Relaxed structures: Fm-3m Ag(100) on Ia-3 Dy2O3(110)

19 cells of Ag(100) on 2 of Dy2O3(110), with [01-2] along [1-1-1]; the film is strained by +0.9% and −1.1% in the plane and +0.1% along its normal. The learned potential PET-MAD placed the film on the substrate, for up to three pairs of terminations. DFT then relaxed up to 6 Å on each side of the interface, with the rest of the substrate held and the rest of the film rigid, and the same atoms of each slab alone.

The strained slab of Fm-3m Ag(100) alone (Ag114), relaxed in r2SCAN+rVV10:
114
Lattice="9.1537 0 0 3.0512 17.2604 0 0 0 24" pbc="T T F"
Ag 7.953 0.233 6.919
Ag 5.223 1.141 6.919
Ag 2.493 2.05 6.919
Ag 8.916 2.958 6.919
Ag 6.186 3.867 6.919
Ag 3.456 4.775 6.919
Ag 9.88 5.684 6.919
Ag 7.15 6.592 6.919
Ag 4.42 7.5 6.919
Ag 1.69 8.409 6.919
Ag 8.113 9.317 6.919
Ag 5.383 10.226 6.919
Ag 2.653 11.134 6.919
Ag 9.077 12.043 6.919
Ag 6.347 12.951 6.919
Ag 3.617 13.86 6.919
Ag 10.04 14.768 6.919
Ag 7.31 15.677 6.919
Ag 4.58 16.585 6.919
Ag 3.376 0.232 8.931
Ag 0.646 1.14 8.931
Ag 7.07 2.049 8.931
Ag 4.34 2.957 8.931
Ag 1.61 3.865 8.931
Ag 8.033 4.774 8.931
Ag 5.303 5.682 8.931
Ag 2.573 6.591 8.931
Ag 8.997 7.499 8.931
Ag 6.267 8.408 8.931
Ag 3.537 9.316 8.931
Ag 9.96 10.225 8.931
Ag 7.23 11.133 8.931
Ag 4.5 12.042 8.931
Ag 10.924 12.95 8.931
Ag 8.194 13.858 8.931
Ag 5.464 14.767 8.931
Ag 11.887 15.675 8.931
Ag 9.157 16.584 8.931
Ag 7.954 0.231 10.981
Ag 5.224 1.14 10.981
Ag 2.494 2.048 10.981
Ag 8.918 2.956 10.981
Ag 6.188 3.865 10.981
Ag 3.458 4.773 10.981
Ag 9.881 5.682 10.981
Ag 7.151 6.59 10.981
Ag 4.421 7.499 10.981
Ag 1.691 8.407 10.981
Ag 8.115 9.316 10.981
Ag 5.385 10.224 10.981
Ag 2.655 11.132 10.981
Ag 9.078 12.041 10.981
Ag 6.348 12.949 10.981
Ag 3.618 13.858 10.981
Ag 10.042 14.766 10.981
Ag 7.312 15.675 10.981
Ag 4.582 16.583 10.981
Ag 3.379 0.231 13.019
Ag 0.649 1.139 13.019
Ag 7.072 2.048 13.019
Ag 4.342 2.956 13.019
Ag 1.612 3.865 13.019
Ag 8.036 4.773 13.019
Ag 5.306 5.682 13.019
Ag 2.576 6.59 13.019
Ag 8.999 7.498 13.019
Ag 6.269 8.407 13.019
Ag 3.539 9.315 13.019
Ag 9.963 10.224 13.019
Ag 7.233 11.132 13.019
Ag 4.503 12.041 13.019
Ag 10.927 12.949 13.019
Ag 8.197 13.858 13.019
Ag 5.466 14.766 13.019
Ag 11.89 15.675 13.019
Ag 9.16 16.583 13.019
Ag 7.952 0.23 15.069
Ag 5.222 1.138 15.069
Ag 2.492 2.047 15.069
Ag 8.915 2.955 15.069
Ag 6.185 3.864 15.069
Ag 3.455 4.772 15.069
Ag 9.879 5.68 15.069
Ag 7.149 6.589 15.069
Ag 4.419 7.497 15.069
Ag 1.689 8.406 15.069
Ag 8.112 9.314 15.069
Ag 5.382 10.223 15.069
Ag 2.652 11.131 15.069
Ag 9.076 12.04 15.069
Ag 6.346 12.948 15.069
Ag 3.616 13.856 15.069
Ag 10.039 14.765 15.069
Ag 7.309 15.673 15.069
Ag 4.579 16.582 15.069
Ag 3.375 0.231 17.081
Ag 0.645 1.14 17.081
Ag 7.068 2.048 17.081
Ag 4.338 2.957 17.081
Ag 1.608 3.865 17.081
Ag 8.032 4.773 17.081
Ag 5.302 5.682 17.081
Ag 2.572 6.59 17.081
Ag 8.995 7.499 17.081
Ag 6.265 8.407 17.081
Ag 3.535 9.316 17.081
Ag 9.959 10.224 17.081
Ag 7.229 11.133 17.081
Ag 4.499 12.041 17.081
Ag 10.923 12.949 17.081
Ag 8.192 13.858 17.081
Ag 5.462 14.766 17.081
Ag 11.886 15.675 17.081
Ag 9.156 16.583 17.081

The interface (Ag114Dy80O120), relaxed in r2SCAN+rVV10:
314
Lattice="9.1537 0 0 3.0512 17.2604 0 0 0 43.2" pbc="T T F"
O 5.145 0.819 6.752
Dy 1.732 5.115 6.795
O 3.921 5.131 6.834
O 5.414 7.994 6.763
O 2.094 9.449 6.752
Dy 7.834 13.746 6.795
O 10.023 13.761 6.834
O 11.516 16.624 6.763
Dy 4.372 2.923 6.997
O 8.72 5.513 6.96
Dy 7.404 7.255 7.013
Dy 10.474 11.553 6.997
O 5.668 14.143 6.96
Dy 4.353 15.885 7.013
O 2.042 3.065 7.084
O 6.482 3.267 7.148
O 8.145 11.695 7.084
O 3.431 11.897 7.148
Dy 7.298 1.181 7.173
Dy 4.247 9.812 7.173
Dy 4.388 6.594 8.377
O 8.396 8.537 8.382
Dy 10.49 15.224 8.377
O 5.345 17.167 8.382
O 2.034 6.392 8.508
O 8.136 15.023 8.508
Dy 7.659 4.277 8.632
Dy 4.607 12.907 8.632
O 8.664 2.267 8.666
Dy 10.652 8.612 8.698
O 5.612 10.897 8.666
Dy 7.601 17.242 8.698
O 6.594 6.322 8.785
O 3.543 14.952 8.785
O 6.784 0.093 9.033
Dy 1.683 2.012 8.984
O 4.015 2.174 9.023
O 3.733 8.723 9.033
Dy 7.786 10.642 8.984
O 10.118 10.804 9.023
O 6.587 3.245 10.447
O 4.064 5.603 10.424
Dy 7.825 7.393 10.399
O 3.535 11.875 10.447
O 10.166 14.234 10.424
Dy 4.774 16.023 10.399
O 8.679 5.253 10.53
O 5.628 13.883 10.53
Dy 7.806 1.363 10.61
Dy 1.725 5.671 10.626
Dy 4.755 9.993 10.61
Dy 7.827 14.301 10.626
O 2.048 3.466 10.695
O 8.15 12.096 10.695
O 0.847 0.788 10.786
Dy 4.392 3.39 10.848
O 9.987 7.826 10.769
O 6.949 9.418 10.786
Dy 10.495 12.021 10.848
O 6.936 16.456 10.769
Dy 7.431 4.454 12.24
O 6.83 6.708 12.249
O 3.904 8.624 12.161
Dy 4.38 13.084 12.24
O 3.779 15.338 12.249
O 10.006 17.254 12.161
O 3.779 1.839 12.392
O 9.881 10.47 12.392
Dy 1.526 2.158 12.48
Dy 4.577 6.473 12.48
Dy 7.628 10.788 12.48
Dy 10.679 15.103 12.48
O 8.427 2.476 12.569
O 5.375 11.106 12.569
O 2.324 6.237 12.712
Dy 1.722 8.491 12.721
O 8.427 14.867 12.712
Dy 7.825 17.121 12.721
O 5.25 4.321 12.8
O 11.353 12.951 12.8
Dy 7.825 0.94 14.108
Dy 4.774 9.57 14.108
O 2.199 3.51 14.184
O 8.301 5.114 14.194
O 8.301 12.14 14.184
O 5.25 13.744 14.194
O 0.997 0.856 14.272
Dy 4.38 2.958 14.349
Dy 7.431 7.273 14.349
O 7.099 9.486 14.272
Dy 10.483 11.589 14.349
Dy 4.38 15.904 14.349
O 9.629 7.698 14.425
O 6.577 16.328 14.425
O 5.628 1.086 14.514
O 5.106 7.374 14.504
O 2.576 9.716 14.514
O 11.208 16.004 14.504
Dy 1.329 5.533 14.59
Dy 7.431 14.163 14.59
O 5.375 4.233 15.898
O 2.324 12.863 15.898
O 8.157 2.113 15.986
Dy 1.329 2.297 15.977
O 5.106 10.743 15.986
Dy 7.431 10.927 15.977
O 2.576 6.612 16.129
O 8.679 15.242 16.129
Dy 4.577 0 16.217
Dy 7.628 4.315 16.217
Dy 1.526 8.63 16.217
Dy 4.577 12.945 16.217
O 3.526 2.018 16.306
O 9.629 10.648 16.306
O 7.099 6.518 16.449
O 4.048 15.148 16.449
O 9.881 4.397 16.537
Dy 4.774 6.334 16.458
O 6.83 13.028 16.537
Dy 10.876 14.964 16.458
Dy 4.774 3.097 17.845
Dy 10.876 11.727 17.845
O 0.997 1.256 17.931
O 9.629 7.545 17.921
O 7.099 9.887 17.931
O 6.577 16.175 17.921
O 5.628 0.932 18.009
O 2.576 9.563 18.009
Dy 7.825 1.357 18.086
Dy 1.722 5.672 18.086
Dy 4.774 9.987 18.086
Dy 7.825 14.302 18.086
O 6.955 3.516 18.241
O 5.106 7.774 18.163
O 3.904 12.146 18.241
O 11.208 16.404 18.163
O 3.904 5.12 18.251
Dy 7.431 7.691 18.327
O 10.006 13.75 18.251
Dy 4.38 16.321 18.327
O 0.841 4.309 19.631
O 6.941 12.941 19.631
Dy 4.373 0.143 19.712
O 3.787 2.391 19.726
Dy 10.473 8.774 19.708
O 9.884 11.019 19.718
Dy 1.529 2.147 19.944
O 6.83 6.154 19.886
Dy 4.581 6.482 19.938
Dy 7.627 10.779 19.94
O 3.775 14.794 19.886
Dy 10.68 15.111 19.944
O 2.326 6.801 20.026
O 8.426 15.428 20.032
O 8.426 1.91 20.209
Dy 7.837 4.167 20.172
O 5.369 10.555 20.189
Dy 4.781 12.811 20.169
O 8.283 8.62 20.282
O 5.236 17.255 20.264
Dy 1.751 5.284 21.582
Dy 7.848 13.903 21.583
O 5.272 0.82 21.668
O 4.049 5.182 21.699
O 5.232 7.826 21.697
O 2.216 9.456 21.654
O 10.149 13.807 21.708
O 11.319 16.436 21.709
Dy 4.414 2.989 21.83
Dy 10.503 11.609 21.828
O 2.093 3.076 21.949
O 6.627 3.382 21.941
Dy 7.408 7.263 21.9
O 8.206 11.696 21.935
O 3.556 12.046 21.939
Dy 4.356 15.92 21.894
O 8.68 5.392 22.003
O 5.622 14.049 21.993
Dy 4.43 9.886 22.149
Dy 7.478 1.22 22.179
O 2.34 0.058 23.215
O 2.092 6.512 23.348
O 8.414 8.624 23.282
Dy 4.337 6.674 23.379
O 8.172 15.111 23.369
Dy 10.44 15.262 23.404
O 5.739 11.059 23.485
O 8.763 2.362 23.601
Dy 7.687 4.326 23.569
Dy 1.534 8.622 23.564
Dy 4.632 12.987 23.562
Dy 7.631 17.235 23.569
O 6.418 6.085 23.732
Dy 1.805 2.011 23.787
Dy 7.88 10.611 23.763
O 3.415 14.809 23.767
O 4.059 2.246 23.896
O 10.125 10.833 23.877
O 6.775 0.049 23.986
O 3.732 8.735 23.964
Ag 4.775 3.02 25.986
Ag 7.638 2.198 26.099
Ag 5.834 5.795 26.107
Ag 3.993 9.431 26.094
Ag 3.316 15.753 26.069
Ag 2.941 6.633 26.231
Ag 10.348 10.44 26.181
Ag 11.418 13.078 26.213
Ag 8.681 13.97 26.156
Ag 9.651 16.754 26.201
Ag 2.037 3.946 26.337
Ag 9.404 7.616 26.329
Ag 6.752 8.571 26.282
Ag 5.995 14.829 26.271
Ag 8.575 4.915 26.418
Ag 4.989 12.13 26.416
Ag 3.753 0.315 26.46
Ag 1.102 1.212 26.539
Ag 7.642 11.332 26.564
Ag 5.721 1.3 28.216
Ag 6.606 3.936 28.157
Ag 3.982 4.878 28.179
Ag 4.841 7.582 28.184
Ag 2.158 8.558 28.208
Ag 3.089 11.2 28.238
Ag 10.523 14.909 28.186
Ag 8.37 0.299 28.286
Ag 7.556 6.71 28.316
Ag 8.605 9.433 28.326
Ag 5.777 10.249 28.344
Ag 9.587 12.22 28.318
Ag 4.045 13.97 28.292
Ag 7.846 15.795 28.285
Ag 3.001 2.213 28.353
Ag 9.347 3.066 28.379
Ag 1.216 5.826 28.362
Ag 6.805 13.149 28.401
Ag 5.013 16.596 28.358
Ag 3.855 0.352 30.334
Ag 7.515 2.161 30.348
Ag 4.819 3.083 30.34
Ag 8.461 4.895 30.342
Ag 5.747 5.786 30.323
Ag 3.055 6.709 30.328
Ag 3.972 9.402 30.35
Ag 10.429 10.345 30.348
Ag 7.685 11.245 30.339
Ag 4.939 12.138 30.344
Ag 11.393 13.065 30.342
Ag 9.619 16.709 30.348
Ag 1.106 1.236 30.352
Ag 2.089 3.997 30.357
Ag 9.466 7.621 30.358
Ag 6.716 8.502 30.363
Ag 8.685 13.992 30.364
Ag 5.928 14.893 30.392
Ag 3.164 15.774 30.363
Ag 8.412 0.345 32.406
Ag 5.682 1.254 32.406
Ag 2.952 2.162 32.406
Ag 9.376 3.071 32.406
Ag 6.646 3.979 32.406
Ag 3.916 4.888 32.406
Ag 1.186 5.796 32.406
Ag 7.609 6.705 32.406
Ag 4.879 7.613 32.406
Ag 2.149 8.521 32.406
Ag 8.573 9.43 32.406
Ag 5.843 10.338 32.406
Ag 3.113 11.247 32.406
Ag 9.536 12.155 32.406
Ag 6.806 13.064 32.406
Ag 4.076 13.972 32.406
Ag 10.5 14.88 32.406
Ag 7.77 15.789 32.406
Ag 5.04 16.697 32.406
Ag 3.831 0.344 34.456
Ag 1.101 1.253 34.456
Ag 7.525 2.161 34.456
Ag 4.795 3.07 34.456
Ag 2.065 3.978 34.456
Ag 8.489 4.886 34.456
Ag 5.758 5.795 34.456
Ag 3.029 6.703 34.456
Ag 9.452 7.612 34.456
Ag 6.722 8.52 34.456
Ag 3.992 9.429 34.456
Ag 10.416 10.337 34.456
Ag 7.686 11.246 34.456
Ag 4.956 12.154 34.456
Ag 11.379 13.062 34.456
Ag 8.649 13.971 34.456
Ag 5.919 14.879 34.456
Ag 3.189 15.788 34.456
Ag 9.613 16.696 34.456
Ag 8.408 0.346 36.468
Ag 5.678 1.254 36.468
Ag 2.948 2.163 36.468
Ag 9.372 3.071 36.468
Ag 6.642 3.979 36.468
Ag 3.912 4.888 36.468
Ag 1.181 5.796 36.468
Ag 7.605 6.705 36.468
Ag 4.875 7.613 36.468
Ag 2.145 8.522 36.468
Ag 8.569 9.43 36.468
Ag 5.839 10.339 36.468
Ag 3.109 11.247 36.468
Ag 9.532 12.155 36.468
Ag 6.802 13.064 36.468
Ag 4.072 13.972 36.468
Ag 10.496 14.881 36.468
Ag 7.766 15.789 36.468
Ag 5.036 16.698 36.468
